Relaxed structures: Pm-3m YB6(110) on F-43m AlAs(100)

4 cells of YB6(110) on 6 of AlAs(100), with [001] along [01-1]; the film is strained by +4.0% and −1.9% in the plane and −2.2% along its normal. The learned potential PET-MAD placed the film on the substrate, for up to three pairs of terminations. DFT then relaxed up to 6 Å on each side of the interface, with the rest of the substrate held and the rest of the film rigid, and the same atoms of each slab alone.

The interface (42 Al, 42 As, 96 B and 16 Y atoms), relaxed in r2SCAN+rVV10:
196
Lattice="0 8.0146 0 -12.0219 -4.0073 0 0 0 43.2" pbc="T T F"
As -6.01 -0.279 7.11
As -10.018 0.286 7.112
As -2.003 0.286 7.112
As -10.017 3.728 7.11
As -2.002 3.728 7.11
As -6.011 4.293 7.112
Al -10.015 -2.001 7.288
Al -6.008 2.007 7.288
Al -2.001 6.014 7.288
Al -8.013 -0.002 8.582
Al -4.008 -0.003 8.582
Al -12.02 4.005 8.582
Al -8.015 4.005 8.582
Al -4.006 4.005 8.582
Al 0 4.005 8.582
As -12.007 -2.007 10.032
As -8.03 -2.006 10.031
As -8 2 10.032
As -4.022 2.002 10.031
As -3.993 6.007 10.032
As -0.015 6.009 10.031
Al -10.018 -2.004 11.444
Al -6.011 -2.004 11.444
Al -10.018 2.004 11.444
Al -6.011 2.004 11.444
Al -2.004 2.004 11.444
Al -2.004 6.011 11.444
As -10.018 0 12.861
As -6.011 0 12.861
As -2.004 0 12.861
As -10.018 4.007 12.861
As -6.011 4.007 12.861
As -2.004 4.007 12.861
Al -8.015 0 14.278
Al -4.007 0 14.278
Al 0 0 14.278
Al -8.015 4.007 14.278
Al -4.007 4.007 14.278
Al 0 4.007 14.278
As -8.015 -2.004 15.695
As -8.015 2.004 15.695
As -4.007 2.004 15.695
As 0 2.004 15.695
As -4.007 6.011 15.695
As 0 6.011 15.695
Al -10.018 -2.004 17.112
Al -6.011 -2.004 17.112
Al -10.018 2.004 17.112
Al -6.011 2.004 17.112
Al -2.004 2.004 17.112
Al -2.004 6.011 17.112
As -10.018 0 18.528
As -6.011 0 18.528
As -2.004 0 18.528
As -10.018 4.007 18.528
As -6.011 4.007 18.528
As -2.004 4.007 18.528
Al -8.013 0.102 19.949
Al -0.002 0.102 19.948
Al -4.008 3.909 19.92
Al -4.008 -0.174 19.954
Al -8.012 4.048 19.954
Al -0.002 4.046 19.953
As -8.009 -1.911 21.338
As -4.008 1.866 21.255
As -0.006 6.103 21.336
As -7.996 2.089 21.434
As -0.02 2.088 21.433
As -4.007 5.809 21.431
Al -9.968 -1.708 22.79
Al -5.886 1.782 22.768
Al -2.129 1.78 22.767
Al -10.072 2.3 22.789
Al -6.084 5.792 22.821
Al -1.93 5.792 22.82
As -6.155 -0.18 24.235
As -1.86 -0.182 24.234
As -9.979 0.387 24.207
As -6.076 3.736 24.245
As -1.942 3.735 24.241
As -10.056 4.394 24.208
Al -4.007 -1.323 24.84
Al -11.989 -0.996 25.628
Al -8.041 3.012 25.646
B -4.827 4.561 25.749
B -3.191 4.562 25.748
B -4.816 0.528 25.823
B -3.199 0.524 25.821
B -10.876 -2.951 26.026
B -9.168 1.053 26.028
B -10.758 0.723 26.13
B -9.282 4.727 26.131
B -7.777 0.879 26.939
B -0.242 0.874 26.939
B -6.004 4.92 26.934
B -2.017 4.917 26.934
B -5.996 0.825 26.976
B -2.022 0.82 26.975
B -7.822 4.897 26.955
B -0.197 4.894 26.953
B -6.905 -1.915 27.81
Y -9.482 -1.098 27.807
B -6.893 2.088 27.775
B -1.125 2.085 27.774
Y -10.56 2.906 27.804
B -6.916 3.699 27.8
B -1.103 3.696 27.797
B -1.114 6.097 27.811
B -6.932 -0.313 27.856
B -1.087 -0.317 27.858
Y -3.993 2.873 27.856
Y -3.996 -1.094 28.05
B -7.827 0.936 28.706
B -6.082 0.898 28.731
B -1.94 0.902 28.731
B -0.193 0.932 28.708
B -7.816 4.87 28.71
B -6.07 4.893 28.706
B -1.949 4.893 28.706
B -0.203 4.864 28.709
B -10.917 -3.086 29.77
B -10.927 0.875 29.776
B -9.124 0.924 29.771
B -4.879 0.892 29.818
B -3.141 0.896 29.818
B -9.113 4.886 29.779
B -4.877 4.893 29.808
B -3.142 4.893 29.809
B -10.001 -1.911 30.647
B -10.001 -0.307 30.64
B -10.051 2.096 30.649
B -10.047 3.7 30.64
B -4.013 -0.318 30.696
B -4.016 2.095 30.69
B -4.015 3.69 30.683
B -4.015 6.1 30.698
Y -6.96 -1.126 30.773
Y -7.026 2.883 30.767
Y -0.985 2.88 30.756
Y -1.086 6.885 30.76
B -10.915 -3.122 31.543
B -10.915 0.885 31.543
B -9.145 0.892 31.545
B -4.904 0.885 31.543
B -3.134 0.892 31.545
B -9.145 4.9 31.545
B -4.904 4.892 31.543
B -3.134 4.9 31.545
B -7.924 0.889 32.625
B -6.146 0.886 32.602
B -1.913 0.889 32.625
B -0.135 0.886 32.602
B -7.924 4.896 32.625
B -6.146 4.893 32.602
B -1.913 4.896 32.625
B -0.135 4.893 32.602
B -7.024 -1.919 33.457
Y -9.726 -1.112 33.533
Y -3.716 -1.112 33.533
B -7.025 -0.314 33.456
B -1.014 -0.314 33.456
B -7.024 2.088 33.457
B -1.013 2.089 33.457
Y -9.726 2.895 33.533
Y -3.716 2.895 33.533
B -7.025 3.693 33.456
B -1.014 3.693 33.456
B -1.013 6.096 33.457
B -6.109 0.888 34.327
B -0.099 0.888 34.327
B -6.109 4.895 34.327
B -0.099 4.895 34.327
B -7.907 0.889 34.406
B -1.896 0.889 34.406
B -7.907 4.896 34.406
B -1.896 4.896 34.406
B -10.959 -3.12 35.526
B -10.959 0.887 35.526
B -4.948 0.887 35.526
B -4.948 4.895 35.526
B -9.11 0.888 35.56
B -3.099 0.888 35.56
B -9.11 4.895 35.56
B -3.099 4.895 35.56
Y -6.682 -1.114 35.889
Y -6.682 2.893 35.889
Y -0.671 2.893 35.889
Y -0.671 6.901 35.889
B -10.047 -1.88 36.138
B -10.05 -0.35 36.138
B -4.039 -0.35 36.138
B -10.047 2.127 36.138
B -4.036 2.127 36.138
B -10.05 3.657 36.138
B -4.039 3.657 36.138
B -4.036 6.135 36.138

The strained slab of Pm-3m YB6(110) alone (96 B and 16 Y atoms), relaxed in r2SCAN+rVV10:
112
Lattice="0 8.0146 0 -12.0219 -4.0073 0 0 0 23.04" pbc="T T F"
B -10.77 -3.166 6.494
B -10.77 0.842 6.494
B -9.273 0.849 6.491
B -4.759 0.842 6.494
B -3.261 0.849 6.491
B -4.759 4.849 6.494
B -9.272 4.856 6.492
B -3.261 4.856 6.492
B -6.138 0.841 7.308
B -0.127 0.841 7.308
B -7.894 0.851 7.308
B -1.883 0.851 7.308
B -6.138 4.848 7.308
B -0.128 4.848 7.308
B -7.894 4.858 7.308
B -1.883 4.858 7.308
Y -10.001 -1.159 8.1
Y -3.99 -1.159 8.1
Y -10.001 2.848 8.1
Y -3.99 2.848 8.1
B -7.015 -1.958 8.211
B -7.017 -0.357 8.211
B -7.015 2.049 8.211
B -1.004 2.049 8.211
B -7.017 3.65 8.211
B -1.006 3.65 8.211
B -1.004 6.056 8.211
B -1.006 7.657 8.211
B -7.9 0.844 9.083
B -6.13 0.847 9.08
B -1.889 0.844 9.083
B -0.119 0.847 9.08
B -7.9 4.852 9.083
B -6.13 4.854 9.08
B -1.889 4.852 9.083
B -0.119 4.854 9.08
B -10.902 -3.161 10.176
B -10.902 0.846 10.176
B -9.138 0.846 10.18
B -4.891 0.846 10.176
B -3.127 0.846 10.18
B -9.138 4.854 10.18
B -4.891 4.854 10.176
B -3.127 4.854 10.18
Y -7.011 -1.157 10.994
Y -7.011 2.85 10.994
Y -1 2.85 10.994
Y -1 6.857 10.994
B -10.028 -1.958 11.051
B -10.026 -0.357 11.051
B -4.015 -0.357 11.051
B -10.028 2.05 11.051
B -4.017 2.05 11.051
B -10.026 3.651 11.051
B -4.015 3.651 11.051
B -4.017 6.057 11.051
B -10.916 -3.164 11.917
B -10.916 0.843 11.917
B -4.905 0.843 11.917
B -9.146 0.85 11.919
B -3.135 0.85 11.919
B -9.146 4.858 11.919
B -4.905 4.85 11.917
B -3.135 4.858 11.919
B -7.926 0.847 12.999
B -6.148 0.844 12.976
B -1.915 0.847 12.999
B -0.137 0.844 12.976
B -7.926 4.854 12.999
B -6.148 4.851 12.976
B -1.915 4.854 12.999
B -0.137 4.851 12.976
B -7.026 -1.961 13.831
B -7.027 -0.356 13.83
B -7.026 2.047 13.831
B -1.015 2.047 13.831
B -7.027 3.652 13.83
B -1.016 3.652 13.83
B -1.015 6.054 13.831
B -1.016 7.659 13.83
Y -9.728 -1.154 13.907
Y -3.717 -1.154 13.907
Y -9.728 2.853 13.907
Y -3.717 2.853 13.907
B -6.111 0.846 14.701
B -0.1 0.846 14.701
B -6.111 4.853 14.701
B -0.1 4.853 14.701
B -7.908 0.847 14.78
B -1.897 0.847 14.78
B -7.908 4.854 14.78
B -1.897 4.854 14.78
B -10.961 -3.162 15.9
B -10.961 0.845 15.9
B -9.112 0.846 15.934
B -4.95 0.845 15.9
B -3.101 0.846 15.934
B -9.112 4.854 15.934
B -4.95 4.853 15.9
B -3.101 4.854 15.934
Y -6.684 -1.156 16.263
Y -6.684 2.851 16.263
Y -0.673 2.851 16.263
Y -0.673 6.859 16.263
B -10.049 -1.922 16.512
B -10.052 -0.392 16.512
B -4.041 -0.392 16.512
B -10.049 2.085 16.512
B -4.038 2.085 16.512
B -10.052 3.615 16.512
B -4.041 3.615 16.512
B -4.038 6.093 16.512

The interface (42 Al, 42 As, 96 B and 16 Y atoms), relaxed in r2SCAN+rVV10:
196
Lattice="0 8.0146 0 -12.0219 -4.0073 0 0 0 43.2" pbc="T T F"
As -6.01 -0.279 6.833
As -10.018 0.286 6.835
As -2.003 0.286 6.835
As -10.017 3.728 6.833
As -2.002 3.728 6.833
As -6.011 4.293 6.835
Al -10.015 -2.001 7.011
Al -6.008 2.007 7.011
Al -2.001 6.014 7.011
Al -8.013 -0.002 8.305
Al -4.008 -0.003 8.305
Al -12.02 4.005 8.305
Al -8.015 4.005 8.305
Al -4.006 4.005 8.305
Al 0 4.005 8.305
As -12.007 -2.007 9.755
As -8.03 -2.006 9.754
As -8 2 9.755
As -4.022 2.002 9.754
As -3.993 6.007 9.755
As -0.015 6.009 9.754
Al -10.018 -2.004 11.167
Al -6.011 -2.004 11.167
Al -10.018 2.004 11.167
Al -6.011 2.004 11.167
Al -2.004 2.004 11.167
Al -2.004 6.011 11.167
As -10.018 0 12.584
As -6.011 0 12.584
As -2.004 0 12.584
As -10.018 4.007 12.584
As -6.011 4.007 12.584
As -2.004 4.007 12.584
Al -8.015 0 14.001
Al -4.007 0 14.001
Al 0 0 14.001
Al -8.015 4.007 14.001
Al -4.007 4.007 14.001
Al 0 4.007 14.001
As -8.015 -2.004 15.418
As -8.015 2.004 15.418
As -4.007 2.004 15.418
As 0 2.004 15.418
As -4.007 6.011 15.418
As 0 6.011 15.418
Al -10.018 -2.004 16.834
Al -6.011 -2.004 16.834
Al -10.018 2.004 16.834
Al -6.011 2.004 16.834
Al -2.004 2.004 16.834
Al -2.004 6.011 16.834
As -10.018 0 18.251
As -6.011 0 18.251
As -2.004 0 18.251
As -10.018 4.007 18.251
As -6.011 4.007 18.251
As -2.004 4.007 18.251
Al -12.018 -0.02 19.628
Al -4.01 -0.018 19.629
Al -8.015 0.041 19.711
Al -4.004 3.969 19.655
Al -8.014 4.059 19.739
Al -0.004 7.975 19.656
As -12.011 -2.016 21.024
As -3.971 1.948 21.042
As -4.017 5.997 21.023
As -0.035 5.952 21.042
As -8.013 -1.915 21.226
As -8.015 2.039 21.188
Al -1.947 1.837 22.476
Al -10.11 2.092 22.522
Al -5.917 2.091 22.52
Al -2.06 5.842 22.474
Al -10.123 -1.916 22.557
Al -5.903 -1.916 22.558
As -1.395 -0.243 23.804
As -2.612 3.763 23.81
As -10.253 4.096 23.97
As -5.773 4.096 23.966
As -10.238 0.131 24.066
As -5.789 0.132 24.067
Al -3.476 0.437 24.719
Al -0.529 4.435 24.725
Al -8.012 4.195 24.843
B -2.043 3.306 25.919
B -1.982 7.306 25.9
B -2.268 1.703 26.263
B -1.736 5.715 26.265
B -8.002 -2.463 26.477
Y -10.522 -1.716 26.453
Y -5.46 -1.712 26.459
Y -10.512 2.259 26.463
Y -5.5 2.255 26.455
B -8.005 -0.943 26.595
B -8.009 1.467 26.609
B -8.008 2.983 26.578
B -3.041 0.326 26.892
B -0.97 4.34 26.893
B -1.288 0.487 27.041
B -2.723 4.508 27.049
B -8.9 4.283 27.106
B -7.109 4.283 27.105
B -8.893 0.255 27.213
B -7.125 0.26 27.217
B -12.011 -3.665 28.136
B -11.871 0.239 28.131
B -4.156 0.23 28.132
B -4.016 4.354 28.142
B -10.166 4.297 28.189
B -5.858 4.294 28.195
B -10.129 0.274 28.27
B -5.898 0.28 28.276
Y -2.026 2.37 28.887
Y -1.989 6.377 28.906
B -4.954 1.482 29.05
B -11.096 3.096 29.007
B -4.919 3.094 29.008
B -11.049 -2.524 29.058
Y -7.971 -1.793 29.116
B -11.034 -0.925 29.095
B -4.998 -0.926 29.099
B -11.064 1.483 29.05
Y -7.992 2.308 29.141
B -4.985 5.489 29.068
B -11.938 -3.72 29.918
B -11.957 0.286 29.904
B -4.078 0.281 29.91
B -10.197 4.269 29.941
B -5.835 4.262 29.947
B -4.097 4.295 29.926
B -10.203 0.294 29.994
B -5.83 0.297 29.998
B -8.918 0.288 31.023
B -7.116 0.291 31.026
B -2.863 0.285 31.002
B -1.13 0.285 31.013
B -8.918 4.279 31.001
B -7.116 4.276 31.004
B -2.883 4.292 31.015
B -1.149 4.295 31.001
B -8.018 -2.522 31.885
B -8.018 -0.921 31.883
B -8.018 1.486 31.885
B -2.007 1.486 31.885
B -8.018 3.086 31.883
B -2.007 3.086 31.883
B -2.007 5.493 31.885
B -2.007 7.093 31.883
Y -10.825 -1.714 32.02
Y -10.825 2.293 32.02
Y -4.814 2.293 32.02
Y -4.814 6.3 32.02
B -7.121 0.283 32.741
B -1.11 0.283 32.741
B -7.121 4.29 32.741
B -1.11 4.29 32.741
B -8.894 0.284 32.759
B -2.883 0.284 32.759
B -8.894 4.291 32.759
B -2.883 4.291 32.759
B -11.881 -3.725 33.818
B -11.881 0.283 33.818
B -10.129 0.283 33.844
B -5.87 0.283 33.818
B -4.117 0.283 33.844
B -10.129 4.29 33.844
B -5.87 4.29 33.818
B -4.117 4.29 33.844
B -11.013 -2.524 34.708
B -11.014 -0.917 34.705
B -5.003 -0.917 34.705
B -11.013 1.484 34.708
B -5.002 1.484 34.708
B -11.014 3.09 34.705
B -5.003 3.09 34.705
B -5.002 5.491 34.708
Y -7.995 -1.724 34.82
Y -7.995 2.283 34.82
Y -1.984 2.283 34.82
Y -1.984 6.29 34.82
B -11.883 -3.726 35.617
B -11.883 0.281 35.617
B -10.151 0.283 35.631
B -5.872 0.281 35.617
B -4.14 0.283 35.631
B -10.151 4.291 35.631
B -5.872 4.289 35.617
B -4.14 4.291 35.631
B -8.748 0.28 36.407
B -7.27 0.28 36.4
B -2.737 0.28 36.407
B -1.259 0.28 36.4
B -8.748 4.287 36.407
B -7.27 4.287 36.4
B -2.737 4.287 36.407
B -1.259 4.287 36.4

The strained slab of Pm-3m YB6(110) alone (96 B and 16 Y atoms), relaxed in r2SCAN+rVV10:
112
Lattice="0 8.0146 0 -12.0219 -4.0073 0 0 0 24" pbc="T T F"
B -1.936 1.413 6.827
B -1.942 3.076 6.827
B -1.78 5.419 6.826
B -1.854 7.08 6.824
B -7.879 1.492 7.005
B -7.874 2.998 7.005
B -7.876 -2.516 7.092
B -7.873 -1.011 7.091
Y -10.453 -1.765 7.226
Y -5.281 -1.756 7.23
Y -10.579 2.236 7.223
Y -5.162 2.246 7.224
B -2.845 0.213 7.581
B -8.799 0.254 7.583
B -6.956 0.26 7.584
B -0.94 0.263 7.594
B -8.799 4.231 7.583
B -6.953 4.232 7.584
B -0.907 4.225 7.584
B -2.809 4.268 7.606
B -11.778 -3.755 8.784
B -11.764 0.219 8.786
B -9.935 0.25 8.836
B -4.003 0.226 8.791
B -5.829 0.262 8.838
B -9.941 4.229 8.831
B -5.823 4.237 8.836
B -3.989 4.272 8.795
Y -1.71 2.252 9.468
Y -1.988 6.253 9.467
B -10.855 -2.572 9.684
Y -7.872 -1.761 9.733
B -10.848 -0.964 9.69
B -4.92 -0.955 9.693
B -10.886 1.436 9.683
B -4.883 1.445 9.688
Y -7.86 2.246 9.663
B -10.889 3.045 9.681
B -4.879 3.053 9.686
B -4.918 5.452 9.692
B -11.776 -3.763 10.545
B -11.774 0.233 10.546
B -4.002 0.237 10.549
B -10.024 0.247 10.592
B -5.753 0.256 10.592
B -10.026 4.234 10.588
B -5.752 4.242 10.59
B -4.002 4.258 10.553
B -8.773 0.245 11.636
B -7.005 0.247 11.636
B -2.752 0.237 11.618
B -1.002 0.245 11.618
B -8.774 4.242 11.634
B -7.006 4.244 11.634
B -1.002 4.245 11.617
B -2.753 4.252 11.62
B -7.889 -2.564 12.501
B -7.889 -0.963 12.499
B -7.889 1.444 12.501
B -1.878 1.443 12.501
B -7.889 3.044 12.499
B -1.878 3.044 12.499
B -1.878 5.451 12.501
B -1.878 7.051 12.499
Y -10.696 -1.757 12.636
Y -10.696 2.251 12.636
Y -4.685 2.251 12.636
Y -4.685 6.258 12.636
B -8.765 0.241 13.376
B -6.992 0.241 13.357
B -2.754 0.241 13.376
B -0.982 0.241 13.357
B -8.765 4.249 13.376
B -6.992 4.248 13.357
B -2.754 4.249 13.376
B -0.982 4.248 13.357
B -11.752 -3.767 14.434
B -11.752 0.24 14.434
B -5.741 0.24 14.434
B -5.741 4.248 14.434
B -10 0.241 14.46
B -3.989 0.241 14.46
B -10 4.248 14.46
B -3.989 4.248 14.46
B -10.884 -2.566 15.325
B -10.885 -0.96 15.321
B -4.874 -0.96 15.321
B -10.884 1.441 15.325
B -4.873 1.441 15.325
B -10.885 3.048 15.321
B -4.874 3.048 15.321
B -4.873 5.449 15.325
Y -7.866 -1.767 15.436
Y -7.866 2.241 15.436
Y -1.855 2.241 15.436
Y -1.855 6.248 15.436
B -11.755 -3.768 16.234
B -11.755 0.239 16.234
B -10.022 0.241 16.247
B -5.744 0.239 16.234
B -4.011 0.241 16.247
B -10.022 4.248 16.247
B -5.744 4.246 16.234
B -4.011 4.248 16.247
B -8.62 0.237 17.023
B -7.141 0.238 17.017
B -2.609 0.237 17.023
B -1.131 0.238 17.017
B -8.62 4.245 17.023
B -7.141 4.245 17.017
B -2.609 4.245 17.023
B -1.131 4.245 17.017

The interface (42 Al, 42 As, 96 B and 16 Y atoms), relaxed in r2SCAN+rVV10:
196
Lattice="0 8.0146 0 -12.0219 -4.0073 0 0 0 44.8" pbc="T T F"
As -6.008 -0.023 6.826
As -10.015 3.984 6.826
As -2.001 3.984 6.826
Al -7.49 -0.001 8.619
Al -4.533 0.002 8.623
Al -11.498 4.006 8.619
Al -8.54 4.009 8.623
Al -3.483 4.006 8.619
Al -0.526 4.009 8.623
As -12.018 -2.002 9.935
As -8.015 -2.003 9.938
As -8.011 2.005 9.935
As -4.007 2.004 9.938
As -4.003 6.012 9.935
As 0 6.012 9.938
Al -10.018 -1.98 11.366
Al -10.017 1.98 11.364
Al -6.011 2.028 11.366
Al -2.003 1.98 11.364
Al -6.01 5.987 11.364
Al -2.004 6.035 11.366
As -10.018 0 12.776
As -6.011 0 12.776
As -2.004 0 12.776
As -10.018 4.007 12.776
As -6.011 4.007 12.776
As -2.004 4.007 12.776
Al -8.015 0 14.192
Al -4.007 0 14.192
Al 0 0 14.192
Al -8.015 4.007 14.192
Al -4.007 4.007 14.192
Al 0 4.007 14.192
As -8.015 -2.004 15.609
As -8.015 2.004 15.609
As -4.007 2.004 15.609
As 0 2.004 15.609
As -4.007 6.011 15.609
As 0 6.011 15.609
Al -10.018 -2.004 17.026
Al -6.011 -2.004 17.026
Al -10.018 2.004 17.026
Al -6.011 2.004 17.026
Al -2.004 2.004 17.026
Al -2.004 6.011 17.026
As -10.018 0 18.443
As -6.011 0 18.443
As -2.004 0 18.443
As -10.018 4.007 18.443
As -6.011 4.007 18.443
As -2.004 4.007 18.443
Al -8.015 0 19.86
Al -4.007 0 19.86
Al 0 0 19.86
Al -8.015 4.007 19.86
Al -4.007 4.007 19.86
Al 0 4.007 19.86
As -8.099 2.004 21.224
As -3.969 2.006 21.248
As -11.96 -2.003 21.289
As -8.123 -2.003 21.267
As -4.003 6.012 21.285
As -11.948 2.006 21.352
Al -6.057 2.005 22.485
Al -6.096 -2.005 22.6
Al -1.953 2.025 22.638
Al -1.982 6.019 22.732
Al -10.041 -1.997 22.865
Al -9.926 2.005 22.881
As -6.12 0.078 23.9
As -6.097 3.929 23.904
As -1.907 0.099 24.099
As -1.865 3.942 24.118
As -9.955 -0.018 24.386
As -9.914 4.035 24.368
Al -4.057 -0.723 24.796
Al -4.028 4.725 24.804
Al -7.703 -0.114 25.713
Al -7.675 4.056 25.729
Al -0.137 4.775 25.671
Al -0.137 7.467 25.663
As -11.548 -2.049 26.553
As -5.206 5.988 26.6
As -8.497 1.978 26.756
B -6.957 4.736 27.737
B -7.13 -0.716 27.778
B -6.848 0.84 27.889
B -0.83 3.145 27.938
B -0.727 4.706 27.871
B -0.746 7.182 27.915
B -0.834 0.719 28.005
Y -10.143 -0.097 28.134
Y -3.407 -0.096 28.121
B -6.518 3.266 28.059
Y -3.448 3.957 28.102
Y -10.15 3.982 28.181
B -7.839 -2.049 28.511
B -5.763 1.927 28.511
B -6.051 -1.943 28.56
B -11.911 1.938 28.644
B -1.752 1.949 28.608
B -1.667 5.932 28.552
B -11.969 -2.066 28.742
B -7.618 2.098 28.751
B -2.899 5.938 29.741
B -4.784 5.995 29.739
B -8.966 -2.061 29.756
B -4.653 1.898 29.756
B -10.717 1.962 29.807
B -2.888 1.953 29.816
B -10.756 -2.041 29.864
B -8.882 2.01 29.851
Y -6.992 -0.094 30.404
Y -7.017 4.115 30.52
B -3.797 -0.866 30.624
B -3.824 3.144 30.644
Y -0.731 4.025 30.634
B -3.852 4.754 30.602
B -9.835 -3.243 30.712
B -9.812 -0.833 30.681
Y -0.737 -0.124 30.672
B -3.77 0.739 30.676
B -9.799 0.771 30.669
B -9.846 3.17 30.71
B -8.935 -2.035 31.538
B -4.713 1.942 31.501
B -2.956 5.935 31.51
B -4.712 5.965 31.492
B -10.69 -2.024 31.588
B -10.701 1.947 31.569
B -8.956 1.974 31.578
B -2.947 1.963 31.559
B -11.95 -2.038 32.622
B -7.691 -2.037 32.603
B -11.961 1.953 32.608
B -7.701 1.967 32.619
B -5.951 1.957 32.594
B -1.697 1.968 32.614
B -5.939 5.973 32.599
B -1.709 5.96 32.597
B -6.825 -0.841 33.482
B -6.825 0.759 33.48
B -0.814 0.759 33.48
B -6.825 3.166 33.482
B -0.814 3.166 33.482
B -6.825 4.766 33.48
B -0.814 4.766 33.48
B -0.814 7.173 33.482
Y -9.632 -0.034 33.617
Y -3.621 -0.034 33.617
Y -9.632 3.973 33.617
Y -3.621 3.973 33.617
B -11.94 -2.044 34.338
B -11.94 1.963 34.338
B -5.929 1.964 34.338
B -5.929 5.971 34.338
B -7.701 -2.043 34.356
B -7.701 1.964 34.356
B -1.69 1.964 34.356
B -1.69 5.971 34.356
B -10.688 -2.044 35.415
B -8.936 -2.044 35.441
B -10.688 1.963 35.415
B -8.936 1.963 35.441
B -4.678 1.963 35.415
B -2.925 1.963 35.441
B -4.678 5.97 35.415
B -2.925 5.97 35.441
B -9.822 -3.244 36.302
B -9.821 -0.843 36.305
B -3.81 -0.843 36.305
B -9.822 0.763 36.302
B -3.811 0.763 36.302
B -9.821 3.164 36.305
B -3.81 3.164 36.305
B -3.811 4.77 36.302
Y -6.802 -0.044 36.417
Y -0.791 -0.044 36.417
Y -6.802 3.963 36.417
Y -0.791 3.963 36.417
B -10.691 -2.046 37.214
B -8.958 -2.044 37.228
B -10.691 1.962 37.214
B -8.958 1.964 37.228
B -4.68 1.962 37.214
B -2.947 1.964 37.228
B -4.68 5.969 37.214
B -2.947 5.971 37.228
B -7.556 -2.047 38.004
B -7.556 1.96 38.004
B -6.078 1.96 37.997
B -1.545 1.96 38.004
B -0.067 1.96 37.997
B -6.078 5.967 37.997
B -1.545 5.967 38.004
B -0.067 5.967 37.997
